Relaxed point defects in SrHgS2 (Pnnm)

Each is one defect in a periodic cell, named by the atoms that it adds and removes. Nearby atoms may have rearranged, and its site needn't be the most stable one. Unless it was free, the lattice is the bulk crystal's, which may come from another functional.

Na in place of one Sr atom (Hg12NaS24Sr11, charge +1), relaxed in r2SCAN:
48
Lattice="6.775 -7.5427 0 -6.775 -7.5427 0 0 0 -13.2558" pbc="T T T"
S 5.011 -6.114 -12.2
Hg 3.246 -7.62 -11.587
Sr 3.368 -11.322 -11.065
Sr -3.468 -11.202 -11.1
S 1.424 -8.985 -11.099
S -5.286 -8.914 -11.023
Hg -3.412 -7.497 -11.006
S -1.524 -6.095 -10.983
S -1.839 -9.944 -8.854
S 1.946 -5.216 -8.897
Hg 0.051 -3.802 -8.91
S -1.82 -2.361 -8.867
S 1.901 -12.765 -8.821
Hg 0.058 -11.318 -8.793
Sr -6.649 -7.639 -8.76
Sr 0.038 -7.544 -8.837
S -5.147 -8.997 -6.63
S 1.528 -9.021 -6.632
Hg -3.272 -7.568 -6.632
Hg 3.424 -7.632 -6.631
S 5.304 -6.212 -6.63
S -1.426 -6.121 -6.632
Sr -3.306 -3.79 -6.63
Sr 3.44 -3.847 -6.633
Hg 0.059 -11.316 -4.469
Sr -6.649 -7.638 -4.501
S 1.901 -12.765 -4.442
S -1.839 -9.945 -4.41
Sr 0.037 -7.544 -4.429
S 1.941 -5.214 -4.372
Hg 0.046 -3.8 -4.355
S -1.824 -2.358 -4.391
Hg -3.413 -7.499 -2.258
S -1.525 -6.097 -2.283
Sr 3.367 -11.325 -2.195
Sr -3.473 -11.205 -2.167
S 1.427 -8.987 -2.17
S -5.289 -8.915 -2.238
Hg 3.254 -7.632 -1.673
S 5.008 -6.111 -1.06
S 1.86 -12.707 -0.002
Hg 0.109 -11.137 -0.007
S -1.888 -9.848 -0.007
Na -6.375 -7.72 -0.002
Sr -0.175 -7.45 -0.006
S 1.728 -5.077 -0.004
Hg -0.133 -3.651 -0.001
S -2.006 -2.255 -0.002

Na in place of one Sr atom (Hg12NaS24Sr11, charge +3), loosely relaxed in r2SCAN:
48
Lattice="6.775 -7.5427 0 -6.775 -7.5427 0 0 0 -13.2558" pbc="T T T"
S -1.856 -9.906 -13.235
S 4.887 -7.543 -13.194
S 2.111 -12.431 -13.1
Hg 0.193 -11.081 -13.136
S 1.926 -4.955 -13.104
Hg 0.543 -2.904 -13.106
S 1.408 -8.837 -11.146
S -5.316 -8.693 -11.074
Hg -3.444 -7.195 -11.059
Hg 2.02 -6.521 -11.136
S -1.455 -5.934 -10.999
Sr 3.44 -11.012 -10.885
Sr -3.363 -10.851 -10.919
S 1.945 -12.772 -8.888
S 1.97 -5.209 -8.917
Hg 0.007 -3.854 -8.873
Sr -0.077 -7.665 -8.783
Hg 0.089 -11.357 -8.723
S -1.767 -2.343 -8.669
S -1.831 -10.014 -8.606
Sr -6.617 -7.64 -8.568
S 1.501 -9.105 -6.637
Hg 3.421 -7.752 -6.559
Hg -3.305 -7.658 -6.559
S -1.477 -6.174 -6.642
Sr -3.368 -3.899 -6.574
S -5.152 -9.116 -6.515
S 5.281 -6.312 -6.463
Sr 3.434 -3.967 -6.503
Sr -0.107 -7.686 -4.498
S 1.85 -12.874 -4.368
Hg 0.017 -11.411 -4.409
S -1.902 -10.046 -4.389
S -1.807 -2.497 -4.396
S 1.938 -5.393 -4.254
Hg -0.009 -4.011 -4.255
Sr 0.086 -0.229 -4.345
Hg 2.868 -7.478 -2.572
S -1.562 -6.096 -2.351
Sr 3.31 -11.305 -2.292
S 1.21 -9.111 -2.236
Hg -3.333 -7.623 -2.231
Sr -3.272 -11.352 -2.149
S -5.201 -9.074 -2.079
S 5.049 -6.663 -1.839
Sr -0.233 -7.441 -0.102
Na -5.92 -7.195 -0.109
S -1.788 -2.04 -0.071

Na in place of one Sr atom (Hg12NaS24Sr11, charge +2, atomic moments summing to 0.5 μB), loosely relaxed in r2SCAN:
48
Lattice="6.775 -7.5427 0 -6.775 -7.5427 0 0 0 -13.2558" pbc="T T T"
Hg 0.306 -3.3 -13.254
S 2.003 -12.525 -13.195
S 5.068 -7.572 -13.229
Sr -0.043 -7.434 -13.213
Hg 0.079 -11.203 -13.145
S -1.873 -9.909 -13.138
S 1.879 -5.06 -13.115
S 1.466 -8.902 -11.028
S -5.306 -8.84 -10.984
Hg -3.401 -7.426 -10.964
S -1.531 -6.008 -11.017
Sr 3.355 -11.198 -10.918
Sr -3.495 -11.118 -10.903
Hg 3.242 -7.196 -10.629
S 1.829 -12.706 -8.844
Hg 0.01 -11.227 -8.78
Sr -0.06 -7.514 -8.826
S 1.861 -5.171 -8.757
Hg -0.032 -3.755 -8.789
S -1.876 -2.285 -8.787
S -1.91 -9.883 -8.725
Sr -6.759 -7.546 -8.704
Hg -3.404 -7.547 -6.652
Sr 3.363 -11.308 -6.619
S -5.254 -9.002 -6.644
S 1.454 -8.977 -6.622
Hg 3.348 -7.587 -6.585
S -1.556 -6.1 -6.642
S 5.238 -6.186 -6.506
Sr 3.379 -3.816 -6.53
S 1.821 -12.794 -4.455
Sr -0.116 -7.548 -4.473
Hg -0.021 -11.337 -4.445
S -1.856 -2.406 -4.379
Sr 0.085 -0.144 -4.433
S -1.916 -9.958 -4.342
S 1.904 -5.267 -4.292
Hg -0.001 -3.862 -4.277
Hg 3.053 -7.592 -2.5
Sr 3.27 -11.358 -2.332
S 1.261 -9.047 -2.278
Hg -3.301 -7.593 -2.254
S -5.185 -9.017 -2.218
S -1.518 -6.071 -2.211
Sr -3.359 -11.317 -2.108
S 5.163 -6.623 -1.861
S -1.804 -2.064 -0.135
Na -5.742 -7.473 -0.039

Na in place of one Sr atom (Hg24NaS48Sr23, charge -1), relaxed in r2SCAN:
96
Lattice="0 15.0853 0 0 7.5427 -13.2558 -13.5501 7.5427 0" pbc="T T T"
S -1.482 8.981 -11.071
Sr -3.371 11.285 -11.053
S -12.072 13.627 -11.066
S -5.273 13.656 -11.05
Hg -10.22 15.061 -11.076
S -8.32 16.47 -11.052
Sr -10.2 18.819 -11.077
Sr -3.361 18.872 -11.075
S -5.235 21.225 -11.054
Hg -3.335 22.632 -11.08
S -8.288 24.035 -11.051
Sr -10.189 26.405 -11.054
Hg -3.395 15.07 -11.043
S -1.516 16.479 -11.04
S -12.044 21.211 -11.039
Hg -10.167 22.623 -11.046
Sr -0.004 7.534 -8.918
Sr -6.789 15.079 -8.851
S -4.901 17.437 -8.858
Hg -6.781 18.847 -8.863
S -8.66 20.259 -8.86
Sr -6.77 22.614 -8.853
S -4.903 9.89 -8.833
Hg -6.779 11.304 -8.828
Hg -0.018 11.294 -8.842
S -8.655 12.717 -8.834
S -1.89 12.721 -8.829
Sr -0.005 15.076 -8.826
S -11.678 17.438 -8.825
S -1.88 20.257 -8.826
S -11.67 24.972 -8.829
Hg -13.54 26.401 -8.842
Hg -3.391 7.528 -6.632
S -8.285 8.947 -6.632
S -1.512 8.94 -6.642
Sr -10.165 11.313 -6.623
Sr -3.394 11.296 -6.622
S -12.048 13.67 -6.641
S -5.275 13.662 -6.631
Hg -10.17 15.081 -6.632
Hg -3.391 15.071 -6.624
S -8.286 16.49 -6.626
S -1.512 16.483 -6.614
Sr -3.394 18.839 -6.634
Sr -10.166 18.857 -6.634
S -12.049 21.213 -6.614
S -5.275 21.205 -6.626
Hg -10.17 22.624 -6.624
Hg -0.019 3.752 -4.414
S -1.891 5.179 -4.427
Sr -6.789 7.537 -4.406
Sr -0.005 7.534 -4.429
S -11.679 9.895 -4.431
S -4.901 9.894 -4.4
Hg -6.781 11.305 -4.396
S -8.66 12.716 -4.398
S -1.882 12.715 -4.43
Sr -6.773 15.072 -4.406
S -11.67 17.431 -4.428
S -4.905 17.433 -4.424
Hg -6.781 18.847 -4.429
Hg -13.541 18.859 -4.415
S -8.656 20.261 -4.422
Sr -0.006 15.077 -4.337
Sr -3.373 3.742 -2.203
S -5.274 6.114 -2.207
Hg -10.221 7.52 -2.179
Hg -3.396 7.527 -2.213
S -8.321 8.928 -2.204
S -1.517 8.937 -2.215
Sr -10.2 11.277 -2.18
Sr -3.362 11.33 -2.181
S -12.044 13.669 -2.217
S -5.24 13.68 -2.206
Hg -10.167 15.081 -2.21
Hg -3.341 15.089 -2.178
S -8.288 16.493 -2.205
S -1.487 16.521 -2.184
Sr -10.189 18.863 -2.202
S -12.073 21.17 -2.189
Hg -0.03 3.632 -0.001
S -1.859 5.136 -0.001
S -8.657 5.172 0
Sr -6.8 7.535 0
Sr -0.006 7.526 0
S -11.664 9.824 -0.002
S -4.906 9.885 0
Hg -6.78 11.303 0
S -8.655 12.721 0
S -1.894 12.774 0
Sr -6.761 15.072 -0.001
Na 0.001 15.064 -0.001
S -4.905 17.435 0
S -11.702 17.459 -0.001
Hg -6.781 18.847 0
Hg -13.537 18.953 0

Na in place of one Sr atom (Hg24NaS48Sr23, atomic moments summing to 0.6 μB), relaxed in r2SCAN:
96
Lattice="0 15.0853 0 0 7.5427 -13.2558 -13.5501 7.5427 0" pbc="T T T"
S -1.849 12.692 -13.254
Na -13.548 30.162 -13.254
S -1.88 20.331 -13.248
Hg -13.545 26.485 -13.246
S -1.497 8.968 -11.073
Sr -3.374 11.303 -11.057
S -12.055 13.641 -11.07
S -5.262 13.664 -11.051
Hg -10.2 15.072 -11.078
S -8.308 16.477 -11.052
Sr -10.184 18.83 -11.084
Sr -3.37 18.869 -11.076
Hg -3.351 22.622 -11.071
Sr -10.176 26.395 -11.058
Hg -3.385 15.076 -11.047
S -1.511 16.49 -11.04
S -12.04 21.21 -11.042
S -5.248 21.223 -11.047
Hg -10.167 22.625 -11.05
S -8.289 24.038 -11.05
Sr -0.001 7.538 -8.894
S -8.662 20.26 -8.856
S -4.897 9.898 -8.838
Hg -6.775 11.31 -8.836
Hg -0.005 11.307 -8.844
S -8.654 12.721 -8.843
S -1.879 12.727 -8.831
Sr -6.781 15.082 -8.849
Sr 0.001 15.08 -8.84
S -11.674 17.44 -8.836
S -4.896 17.445 -8.849
Hg -6.779 18.853 -8.848
S -1.875 20.262 -8.831
Sr -6.774 22.622 -8.848
S -11.669 24.974 -8.831
Hg -13.543 26.396 -8.843
Hg -3.391 7.538 -6.63
S -1.507 8.945 -6.643
S -8.28 8.953 -6.629
Sr -10.158 11.314 -6.631
Sr -3.39 11.31 -6.626
S -12.044 13.678 -6.641
S -5.27 13.67 -6.63
Hg -10.159 15.085 -6.63
Hg -3.391 15.08 -6.626
S -8.28 16.496 -6.626
S -1.506 16.488 -6.615
Sr -10.16 18.855 -6.629
Sr -3.392 18.852 -6.626
S -12.044 21.22 -6.612
S -5.27 21.213 -6.627
Hg -10.16 22.627 -6.625
Hg -0.007 3.769 -4.412
S -1.881 5.191 -4.425
Sr -6.777 7.543 -4.408
Sr -0.001 7.542 -4.416
S -11.674 9.904 -4.425
S -4.89 9.906 -4.401
Hg -6.772 11.313 -4.408
S -8.655 12.721 -4.406
S -1.875 12.726 -4.419
Sr -6.77 15.084 -4.406
Sr 0.001 15.086 -4.361
S -11.671 17.438 -4.424
S -4.897 17.445 -4.414
Hg -13.545 18.859 -4.411
Hg -6.777 18.856 -4.419
S -8.655 20.267 -4.417
Sr -3.375 3.768 -2.198
S -5.262 6.125 -2.206
Hg -10.198 7.545 -2.183
Hg -3.385 7.538 -2.207
S -8.3 8.944 -2.208
S -1.511 8.952 -2.213
Sr -10.181 11.296 -2.18
Sr -3.367 11.335 -2.172
S -12.04 13.673 -2.217
S -5.241 13.689 -2.205
Hg -10.166 15.088 -2.208
Hg -3.349 15.095 -2.178
S -8.289 16.5 -2.205
S -1.492 16.524 -2.183
Sr -10.177 18.86 -2.198
S -12.051 21.198 -2.182
Hg -0.01 3.668 -0.01
S -8.652 5.179 0.001
Sr -6.787 7.536 -0.001
Sr -0.001 7.536 0
S -11.67 9.828 -0.009
S -4.906 9.887 0.001
Hg -6.775 11.311 0
S -8.644 12.735 -0.001
Sr -6.762 15.086 0.001
S -4.898 17.442 -0.001
S -11.703 17.467 -0.001
Hg -6.775 18.854 0
